Relaxed structures from a DFT study of Be on Ga's site at the Ga core of the 30° Shockley partial in GaAs (F-43m)

They can include metastable forms and reference structures, such as a clean host or a free molecule. Learned potentials proposed many of the starting structures, and made any amorphous part.

The defect in the dipole's cell (As288BeGa287, net moment 1 μB), relaxed in r2SCAN:
576
Lattice="21.4436 -19.6645 0.9696 20.3312 19.6645 -0.8532 0 0 16.0337" pbc="T T T"
As 12.494 9.407 -0.36
Ga 28.731 10.207 -0.278
As 17.197 6.134 -0.183
Ga 26.465 6.932 -0.195
As 19.49 9.395 -0.165
As 26.429 9.384 -0.208
Ga 14.829 10.215 -0.235
Ga 21.808 10.205 -0.158
As 14.854 12.677 -0.209
Ga 24.117 13.475 -0.152
As 21.924 2.853 -0.065
Ga 17.263 3.682 -0.116
Ga 24.233 3.67 -0.084
As 24.156 6.121 -0.148
Ga 19.519 6.941 -0.15
As 21.806 12.661 -0.125
Ga 17.187 13.488 -0.135
As 17.249 15.945 -0.051
As 24.137 15.93 -0.079
Ga 19.582 16.778 -0.023
As 12.97 -0.458 0.142
Ga 15.215 0.413 0.054
Ga 22.033 0.402 0.054
Ga 26.867 -2.855 0.244
Ga 12.988 -2.92 0.288
As 29.293 -6.936 0.404
As 31.636 -3.585 0.4
Ga 10.73 -6.31 0.47
Ga 31.621 -6.07 0.498
As 10.758 -3.899 0.475
As 8.395 -7.019 0.597
Ga 6.101 -2.905 0.717
Ga 33.991 -2.822 0.848
As 6.138 -0.429 0.857
Ga 3.901 0.442 0.963
As 41.22 -0.423 1.095
As 34.192 -0.369 1.243
Ga 38.932 0.418 1.154
As 4.218 2.884 1.201
Ga 6.58 3.686 1.265
As 6.635 6.144 1.368
Ga 34.457 3.76 1.507
As 34.524 6.199 1.54
Ga 8.98 6.929 1.557
Ga 11.327 10.251 1.618
As 11.427 2.808 1.683
As 13.689 6.131 1.722
Ga 29.936 6.964 1.72
As 29.897 9.411 1.701
As 9.582 -0.623 1.762
As 32.141 3.111 1.826
Ga 13.744 3.674 1.798
As 27.631 6.132 1.794
Ga 16.018 6.946 1.806
As 16.001 9.403 1.784
As 22.963 9.387 1.842
Ga 18.327 10.213 1.837
Ga 25.275 10.197 1.805
As 25.264 12.65 1.833
As 18.436 2.858 1.912
As 25.405 2.861 1.923
Ga 20.75 3.671 1.924
Ga 27.712 3.676 1.896
As 20.682 6.123 1.863
Ga 22.997 6.934 1.856
As 18.34 12.67 1.871
Ga 20.661 13.486 1.89
As 30.079 -0.396 2.033
Ga 25.53 0.412 2.025
As 20.709 15.942 1.973
Ga 23.026 16.773 1.955
As 16.279 -0.416 2.115
As 23.229 -0.417 2.056
Ga 11.765 0.394 2.075
Ga 18.578 0.409 2.072
As 18.729 -16.785 2.202
Ga 21.041 -15.955 2.17
As 21.105 -13.5 2.249
As 21.047 -3.683 2.193
Ga 16.409 -2.869 2.218
Ga 23.36 -2.867 2.197
Ga 32.205 0.731 2.178
Ga 16.493 -12.666 2.31
Ga 23.425 -12.682 2.26
As 16.501 -10.217 2.334
As 23.45 -10.225 2.289
Ga 18.809 -9.403 2.29
Ga 25.775 -9.411 2.333
As 18.79 -6.951 2.274
As 25.77 -6.952 2.309
Ga 21.102 -6.135 2.259
As 14.117 -3.706 2.307
As 28.061 -3.67 2.291
Ga 30.388 -2.827 2.343
Ga 14.155 -6.161 2.352
Ga 28.096 -6.13 2.381
Ga 9.557 -3.013 2.406
As 30.448 -10.259 2.485
Ga 11.873 -9.447 2.47
As 11.862 -7.003 2.495
As 32.791 -6.936 2.537
Ga 7.237 -6.207 2.614
As 7.251 -3.761 2.667
Ga 7.492 0.412 2.744
Ga 35.132 -6.151 2.752
As 35.184 -3.69 2.834
Ga 37.541 -2.888 2.93
As 2.83 -0.425 2.972
Ga 0.546 0.422 3.031
As 37.774 -0.432 3.137
Ga 35.506 0.416 3.211
As 7.795 2.826 3.258
As 35.616 2.883 3.452
Ga 10.17 3.586 3.608
As 10.163 6.071 3.595
Ga 33.32 6.958 3.56
Be 31.051 3.859 3.696
As 31.049 6.092 3.678
Ga 12.492 6.93 3.7
As 12.494 9.405 3.65
Ga 28.744 10.215 3.718
As 14.928 2.854 3.846
As 17.191 6.126 3.827
Ga 26.474 6.941 3.803
As 19.491 9.394 3.843
As 26.436 9.395 3.798
Ga 14.826 10.221 3.775
As 14.845 12.686 3.802
As 21.922 2.854 3.937
As 28.973 2.944 3.852
Ga 17.256 3.672 3.896
Ga 24.227 3.67 3.914
As 24.164 6.124 3.857
Ga 19.514 6.938 3.86
Ga 21.81 10.208 3.85
As 21.818 12.666 3.882
Ga 17.179 13.489 3.877
Ga 24.133 13.484 3.855
As 24.181 15.944 3.927
Ga 22.064 0.404 4.047
Ga 28.91 0.489 4.008
As 17.231 15.946 3.967
Ga 19.561 16.775 3.989
As 19.769 -0.418 4.067
As 26.652 -0.404 4.068
Ga 15.058 0.41 4.088
As 22.181 -16.782 4.169
Ga 17.582 -15.955 4.225
Ga 24.51 -15.953 4.182
As 17.577 -3.692 4.218
As 24.541 -3.682 4.224
Ga 19.879 -2.869 4.187
As 12.733 -0.436 4.198
As 17.639 -13.498 4.296
As 24.582 -13.498 4.267
Ga 19.948 -12.68 4.261
Ga 26.914 -12.686 4.332
As 19.966 -10.223 4.291
Ga 15.335 -9.425 4.35
Ga 22.282 -9.407 4.289
As 15.324 -6.972 4.34
As 22.269 -6.951 4.272
Ga 17.627 -6.146 4.28
Ga 24.589 -6.137 4.297
Ga 12.941 -2.886 4.299
Ga 26.86 -2.851 4.259
As 13.038 -10.264 4.436
As 26.948 -10.224 4.352
As 29.294 -6.937 4.413
As 31.65 -3.6 4.414
Ga 29.282 -9.411 4.462
Ga 10.671 -6.145 4.486
Ga 31.625 -6.083 4.508
As 10.637 -3.664 4.499
As 8.386 -6.999 4.602
Ga 6.17 -2.906 4.72
Ga 34.017 -2.855 4.837
As 6.414 -0.44 4.815
Ga 4.088 0.415 4.935
As 41.143 -0.424 5.121
Ga 32.201 0.722 5.062
As 34.325 -0.416 5.204
Ga 38.856 0.422 5.191
As 4.247 2.872 5.199
Ga 6.595 3.676 5.259
As 6.645 6.138 5.365
As 32.137 3.09 5.5
Ga 34.464 3.753 5.469
As 34.525 6.194 5.533
Ga 8.985 6.928 5.559
Ga 11.327 10.252 5.628
As 11.386 2.785 5.714
As 13.677 6.113 5.735
Ga 29.93 6.971 5.66
As 29.895 9.416 5.705
Ga 13.724 3.65 5.816
Ga 27.698 3.682 5.798
As 27.627 6.139 5.801
Ga 16.01 6.936 5.814
As 15.997 9.396 5.789
Ga 18.326 10.208 5.844
Ga 25.274 10.193 5.812
As 25.259 12.644 5.847
As 18.442 2.858 5.918
As 25.394 2.861 5.919
Ga 20.754 3.671 5.93
As 20.684 6.123 5.87
Ga 22.998 6.932 5.859
As 22.963 9.385 5.85
As 18.342 12.665 5.875
Ga 20.664 13.485 5.893
Ga 23.033 16.779 5.948
As 30.198 -0.36 5.976
Ga 18.596 0.408 6.044
As 20.716 15.942 5.969
As 16.304 -0.421 6.062
As 23.198 -0.42 6.079
Ga 25.486 0.412 6.052
As 18.712 -16.783 6.216
Ga 21.029 -15.953 6.184
As 21.042 -3.686 6.206
Ga 16.411 -2.874 6.21
Ga 23.353 -2.869 6.207
As 21.099 -13.498 6.258
Ga 16.492 -12.667 6.314
Ga 23.419 -12.676 6.27
As 16.5 -10.218 6.345
As 23.449 -10.22 6.297
Ga 18.808 -9.405 6.3
Ga 25.775 -9.406 6.344
As 18.787 -6.952 6.287
As 25.774 -6.947 6.317
Ga 14.159 -6.165 6.344
Ga 21.098 -6.138 6.27
As 14.12 -3.711 6.284
As 28.073 -3.659 6.298
Ga 30.4 -2.798 6.338
Ga 11.627 0.383 6.272
Ga 11.873 -9.451 6.435
As 11.865 -7.008 6.434
Ga 28.102 -6.122 6.389
As 30.449 -10.26 6.492
As 32.788 -6.937 6.551
Ga 7.231 -6.22 6.632
Ga 9.524 -3.011 6.624
As 7.226 -3.778 6.713
Ga 35.126 -6.141 6.769
As 35.167 -3.677 6.865
Ga 37.52 -2.875 6.947
As 2.866 -0.418 6.91
Ga 7.35 0.433 6.945
Ga 0.575 0.422 6.984
As 37.671 -0.412 7.177
As 9.517 -0.617 7.254
Ga 35.371 0.463 7.307
As 7.757 2.853 7.287
As 35.571 2.912 7.463
Ga 10.148 3.603 7.631
Ga 31.093 3.718 7.639
As 10.154 6.082 7.606
Ga 33.365 6.989 7.559
As 31.066 6.175 7.667
Ga 12.489 6.933 7.71
As 12.494 9.406 7.658
Ga 28.731 10.207 7.72
As 28.813 2.895 7.839
As 17.197 6.134 7.834
Ga 26.465 6.932 7.808
As 26.43 9.384 7.807
Ga 14.828 10.218 7.78
As 14.852 12.681 7.804
As 14.95 2.852 7.854
As 21.922 2.853 7.947
Ga 17.264 3.682 7.901
Ga 24.23 3.67 7.918
As 24.156 6.121 7.867
Ga 19.519 6.941 7.867
As 19.49 9.395 7.852
Ga 21.808 10.205 7.858
As 21.806 12.66 7.892
Ga 17.186 13.49 7.879
Ga 24.117 13.474 7.864
As 24.137 15.929 7.938
As 26.691 -0.41 8.045
Ga 28.98 0.459 7.951
As 17.247 15.947 7.961
Ga 19.579 16.779 7.99
As 19.728 -0.415 8.085
Ga 15.217 0.413 8.072
Ga 22.03 0.401 8.067
As 22.189 -16.783 8.168
Ga 17.559 -15.956 8.234
Ga 24.519 -15.955 8.179
As 17.563 -3.685 8.229
As 24.54 -3.685 8.23
Ga 19.867 -2.866 8.196
As 12.971 -0.458 8.159
As 17.631 -13.5 8.304
As 24.585 -13.5 8.266
Ga 19.943 -12.683 8.272
Ga 26.919 -12.696 8.333
As 19.965 -10.226 8.299
Ga 22.281 -9.409 8.299
As 22.27 -6.954 8.28
Ga 17.618 -6.139 8.29
Ga 24.59 -6.139 8.304
Ga 12.988 -2.92 8.304
Ga 26.858 -2.856 8.262
As 13.026 -10.224 8.442
As 26.949 -10.231 8.358
Ga 15.333 -9.413 8.358
As 15.312 -6.96 8.351
As 29.292 -6.938 8.422
As 31.642 -3.59 8.423
Ga 29.282 -9.413 8.469
Ga 10.731 -6.31 8.484
Ga 31.62 -6.072 8.517
As 10.758 -3.9 8.492
As 8.395 -7.02 8.608
Ga 6.101 -2.905 8.734
Ga 33.998 -2.806 8.873
As 6.138 -0.43 8.873
Ga 3.9 0.441 8.978
As 41.206 -0.42 9.103
Ga 38.912 0.417 9.159
As 4.217 2.884 9.218
As 34.15 -0.363 9.279
Ga 6.579 3.686 9.283
As 6.635 6.144 9.385
Ga 34.478 3.75 9.518
As 34.522 6.191 9.548
Ga 8.98 6.929 9.574
Ga 11.327 10.253 9.636
As 11.428 2.808 9.7
As 32.181 2.995 9.679
As 13.69 6.131 9.739
Ga 29.915 6.986 9.683
As 29.894 9.427 9.709
As 9.582 -0.624 9.78
Ga 13.745 3.674 9.816
As 27.625 6.134 9.809
Ga 16.018 6.947 9.822
As 16 9.405 9.799
Ga 25.276 10.197 9.82
As 25.265 12.649 9.85
As 18.439 2.858 9.93
As 25.387 2.856 9.933
Ga 20.754 3.671 9.94
Ga 27.685 3.679 9.871
As 20.684 6.123 9.88
Ga 22.998 6.933 9.872
As 22.965 9.387 9.859
Ga 18.327 10.214 9.853
As 18.339 12.671 9.886
Ga 20.66 13.487 9.906
As 30.038 -0.409 9.991
Ga 25.519 0.405 10.039
As 20.707 15.944 9.987
Ga 23.024 16.774 9.97
As 16.282 -0.415 10.133
As 23.22 -0.42 10.073
Ga 11.766 0.394 10.092
Ga 18.582 0.409 10.091
As 18.716 -16.786 10.213
Ga 21.032 -15.957 10.184
As 21.044 -3.685 10.209
Ga 16.411 -2.868 10.234
Ga 23.355 -2.87 10.213
As 21.101 -13.503 10.264
Ga 16.493 -12.669 10.325
Ga 23.422 -12.685 10.276
As 16.5 -10.219 10.349
As 23.447 -10.228 10.305
Ga 18.808 -9.406 10.306
Ga 25.771 -9.415 10.35
As 18.789 -6.953 10.29
As 25.765 -6.958 10.325
Ga 21.1 -6.138 10.275
As 14.118 -3.705 10.323
As 28.05 -3.681 10.307
Ga 30.368 -2.822 10.347
Ga 14.156 -6.16 10.368
Ga 28.09 -6.137 10.398
Ga 9.557 -3.014 10.423
Ga 32.164 0.661 10.392
As 30.448 -10.259 10.502
Ga 11.877 -9.445 10.48
As 11.863 -7.001 10.51
As 32.792 -6.935 10.555
Ga 7.238 -6.21 10.628
As 7.252 -3.763 10.683
Ga 35.133 -6.149 10.769
Ga 7.492 0.412 10.761
As 35.189 -3.692 10.852
Ga 37.545 -2.888 10.947
As 2.825 -0.425 10.985
Ga 0.54 0.422 11.041
As 37.786 -0.435 11.152
Ga 35.506 0.375 11.241
As 7.795 2.826 11.275
As 35.612 2.86 11.469
Ga 10.169 3.585 11.625
As 10.163 6.071 11.611
Ga 33.379 6.988 11.575
Ga 31.086 3.843 11.711
As 31.052 6.257 11.697
Ga 12.492 6.931 11.717
As 12.494 9.406 11.667
Ga 28.742 10.214 11.736
As 17.191 6.127 11.843
Ga 26.472 6.943 11.822
As 26.435 9.395 11.816
Ga 14.826 10.221 11.792
As 14.846 12.684 11.818
As 14.93 2.854 11.864
As 28.844 2.862 11.867
Ga 17.258 3.672 11.913
Ga 24.229 3.669 11.934
As 24.165 6.123 11.875
Ga 19.515 6.938 11.876
As 19.491 9.394 11.859
Ga 21.81 10.208 11.867
As 21.817 12.666 11.898
Ga 17.179 13.489 11.894
Ga 24.132 13.484 11.871
As 24.18 15.944 11.943
Ga 28.915 0.385 12.018
As 21.925 2.854 11.957
As 17.233 15.945 11.984
Ga 19.561 16.775 12.006
As 19.774 -0.416 12.087
As 26.632 -0.422 12.087
Ga 15.06 0.41 12.105
Ga 22.07 0.404 12.071
As 22.175 -16.782 12.183
Ga 17.573 -15.96 12.241
Ga 24.507 -15.953 12.197
As 17.58 -3.689 12.236
As 24.531 -3.692 12.241
Ga 19.881 -2.868 12.205
As 12.734 -0.436 12.215
As 17.637 -13.503 12.312
As 24.58 -13.498 12.283
Ga 19.946 -12.683 12.278
Ga 26.913 -12.686 12.348
As 19.964 -10.226 12.308
Ga 22.279 -9.41 12.306
As 22.265 -6.956 12.289
Ga 17.631 -6.141 12.297
Ga 24.585 -6.145 12.314
Ga 12.941 -2.886 12.316
Ga 26.848 -2.866 12.276
As 26.948 -10.224 12.368
Ga 15.348 -9.413 12.367
As 15.328 -6.964 12.357
As 29.297 -6.935 12.428
As 31.658 -3.584 12.422
As 13.05 -10.241 12.453
Ga 29.283 -9.408 12.478
Ga 10.672 -6.146 12.502
Ga 31.627 -6.067 12.52
As 10.638 -3.665 12.515
As 8.386 -7 12.62
Ga 6.17 -2.908 12.736
As 6.412 -0.442 12.831
Ga 34.039 -2.845 12.862
Ga 4.085 0.415 12.95
Ga 32.261 0.657 12.883
As 41.151 -0.424 13.138
Ga 38.867 0.42 13.206
As 4.245 2.872 13.214
As 34.384 -0.431 13.271
Ga 6.594 3.676 13.275
As 6.645 6.138 13.381
Ga 34.508 3.756 13.496
As 34.534 6.196 13.559
Ga 8.985 6.929 13.575
Ga 11.327 10.256 13.643
As 11.386 2.785 13.731
As 32.23 2.975 13.671
Ga 29.913 6.993 13.736
As 29.893 9.432 13.734
Ga 13.724 3.65 13.833
As 13.677 6.113 13.752
As 27.623 6.136 13.823
Ga 16.01 6.936 13.831
As 15.998 9.396 13.806
Ga 25.274 10.193 13.832
As 18.444 2.859 13.936
As 25.388 2.856 13.948
Ga 27.685 3.681 13.861
As 20.685 6.123 13.887
Ga 22.999 6.932 13.879
As 22.963 9.385 13.867
Ga 18.326 10.208 13.861
As 25.258 12.644 13.864
As 18.342 12.665 13.892
Ga 20.663 13.485 13.91
As 30.255 -0.348 13.986
Ga 20.757 3.671 13.95
As 20.716 15.942 13.987
Ga 23.033 16.779 13.965
As 16.305 -0.42 14.079
As 23.209 -0.42 14.105
Ga 18.597 0.409 14.062
Ga 25.504 0.405 14.084
As 18.708 -16.783 14.234
Ga 21.026 -15.954 14.201
As 21.043 -3.685 14.225
Ga 16.412 -2.873 14.228
Ga 23.355 -2.87 14.227
As 21.099 -13.499 14.275
Ga 16.502 -12.665 14.332
Ga 23.419 -12.676 14.286
As 23.449 -10.22 14.314
Ga 18.811 -9.403 14.318
As 18.788 -6.951 14.305
As 25.775 -6.948 14.333
Ga 21.1 -6.137 14.288
As 14.12 -3.71 14.302
As 28.075 -3.66 14.31
Ga 30.398 -2.781 14.339
Ga 11.626 0.383 14.288
As 16.503 -10.216 14.364
Ga 25.775 -9.407 14.361
Ga 14.161 -6.163 14.362
Ga 28.103 -6.122 14.403
As 30.449 -10.259 14.508
Ga 11.878 -9.447 14.458
As 11.866 -7.005 14.453
As 32.788 -6.932 14.565
Ga 9.524 -3.012 14.64
Ga 7.232 -6.222 14.651
As 7.226 -3.78 14.73
Ga 35.129 -6.148 14.79
As 35.176 -3.688 14.886
As 2.867 -0.418 14.927
Ga 37.527 -2.876 14.968
Ga 0.578 0.422 15.003
Ga 7.349 0.432 14.961
As 37.714 -0.417 15.208
As 9.515 -0.617 15.27
Ga 35.43 0.462 15.311
As 7.756 2.852 15.303
As 35.588 2.912 15.5
Ga 10.147 3.603 15.647
As 10.154 6.082 15.622
Ga 33.37 6.993 15.587
Ga 31.115 3.714 15.74
As 31.074 6.173 15.709
Ga 12.488 6.933 15.726
As 14.95 2.852 15.87
As 28.83 2.894 15.88
Ga 29.034 0.459 15.962
As 19.73 -0.414 16.103
As 26.73 -0.406 16.077
As 22.19 -16.782 16.184
Ga 24.52 -15.955 16.195
As 17.563 -3.684 16.246
As 24.547 -3.681 16.248
Ga 19.868 -2.865 16.215
Ga 17.57 -15.953 16.262
As 17.637 -13.497 16.325
As 24.586 -13.499 16.283
Ga 19.947 -12.68 16.29
As 19.968 -10.224 16.318
Ga 22.284 -9.406 16.316
As 22.273 -6.951 16.297
Ga 17.619 -6.138 16.307
Ga 24.594 -6.136 16.321
Ga 26.92 -12.695 16.35
As 26.95 -10.23 16.375
Ga 15.335 -9.412 16.377
As 15.313 -6.959 16.369
As 13.028 -10.221 16.464
Ga 29.282 -9.411 16.485
